Relaxed point defects in Fe5AlSi4 (P4/mmm)

Each is one defect in a periodic cell, named by the atoms that it adds and removes. Nearby atoms may have rearranged, and its site needn't be the most stable one. Unless it was free, the lattice is the bulk crystal's, which may come from another functional.

One interstitial C atom (Al10CFe50Si40), relaxed in r2SCAN with the lattice free:
101
Lattice="-8.2343 -2.7448 0 -10.979 5.4895 0 27.4475 -13.7238 -13.8652" pbc="T T T"
Fe 21.96 -10.98 -13.85
Si 12.355 -12.356 -12.5
Si 15.094 -12.353 -12.5
Si 17.843 -12.352 -12.504
Si 20.592 -12.351 -12.5
Si 23.332 -12.348 -12.5
Si 6.865 -9.607 -12.509
Si 9.609 -9.608 -12.509
Si 12.354 -9.608 -12.504
Si 15.098 -9.607 -12.509
Si 17.843 -9.608 -12.509
Fe 10.991 -10.982 -11.176
Fe 13.722 -10.983 -11.17
Fe 16.469 -10.99 -11.176
Fe 19.219 -10.984 -11.17
Fe 21.96 -10.98 -11.157
Fe 5.489 -8.231 -11.17
Fe 8.238 -8.226 -11.176
Fe 10.985 -8.232 -11.17
Fe 13.716 -8.234 -11.176
Fe 16.471 -8.235 -11.215
Si 6.832 -9.573 -9.786
Si 9.643 -9.576 -9.786
Si 15.064 -9.639 -9.786
Si 17.875 -9.642 -9.786
Si 12.354 -9.608 -9.734
Si 1.374 -6.87 -9.731
Si 4.112 -6.862 -9.731
Si 6.864 -6.863 -9.734
Si 9.616 -6.863 -9.731
Si 12.354 -6.856 -9.731
Fe 16.471 -8.235 -8.634
Fe 5.487 -8.222 -8.473
Fe 8.24 -8.248 -8.486
Fe 10.994 -8.231 -8.473
Fe 13.739 -8.232 -8.486
Fe -0.011 -5.493 -8.486
Fe 2.734 -5.495 -8.473
Fe 5.489 -5.477 -8.486
Fe 8.241 -5.503 -8.473
Fe 10.981 -5.49 -8.463
Al 1.377 -6.861 -6.939
Al 4.122 -6.865 -6.939
Al 6.864 -6.863 -6.939
Al 9.607 -6.861 -6.939
Al 12.352 -6.865 -6.939
Al 4.042 -4.194 -6.939
Al 6.94 -4.196 -6.939
Al 1.375 -4.118 -6.939
Al -4.191 -4.04 -6.939
Al -1.292 -4.042 -6.939
C 5.492 -2.746 -6.939
Fe -0.011 -5.493 -5.392
Fe 2.734 -5.495 -5.406
Fe 5.489 -5.477 -5.392
Fe 8.241 -5.503 -5.406
Fe -2.739 -2.759 -5.392
Fe -5.492 -2.733 -5.406
Fe 0.015 -2.741 -5.406
Fe 2.76 -2.743 -5.392
Fe 0.002 -0.001 -5.416
Fe 5.492 -2.746 -5.245
Si 6.896 -4.152 -4.093
Si -4.147 -4.084 -4.093
Si -1.336 -4.086 -4.093
Si 1.375 -4.118 -4.144
Si 4.085 -4.15 -4.093
Si -9.605 -1.38 -4.148
Si -6.867 -1.373 -4.148
Si -4.115 -1.373 -4.144
Si -1.363 -1.374 -4.148
Si 1.375 -1.366 -4.148
Fe -5.49 -2.742 -2.708
Fe -2.741 -2.736 -2.703
Fe 0.006 -2.742 -2.708
Fe 2.737 -2.744 -2.703
Fe -10.967 -0.003 -2.703
Fe -8.236 -0.004 -2.708
Fe -5.489 -0.011 -2.703
Fe -2.739 -0.005 -2.708
Fe 0.002 -0.001 -2.722
Fe -5.487 2.744 -2.664
Si -9.603 -1.377 -1.379
Si -6.864 -1.374 -1.379
Si -4.115 -1.373 -1.374
Si -1.366 -1.372 -1.379
Si 1.374 -1.369 -1.379
Si -15.093 1.372 -1.37
Si -12.349 1.371 -1.37
Si -9.604 1.371 -1.374
Si -6.86 1.372 -1.37
Si -4.115 1.371 -1.37
Fe -10.975 -0.002 -0.004
Fe -8.231 0.001 -0.009
Fe -5.488 -0.003 -0.004
Fe -2.744 0 -0.009
Fe 0.002 -0.001 -0.028
Fe -16.464 2.743 -0.009
Fe -13.721 2.746 -0.004
Fe -10.978 2.742 -0.009
Fe -8.234 2.745 -0.004
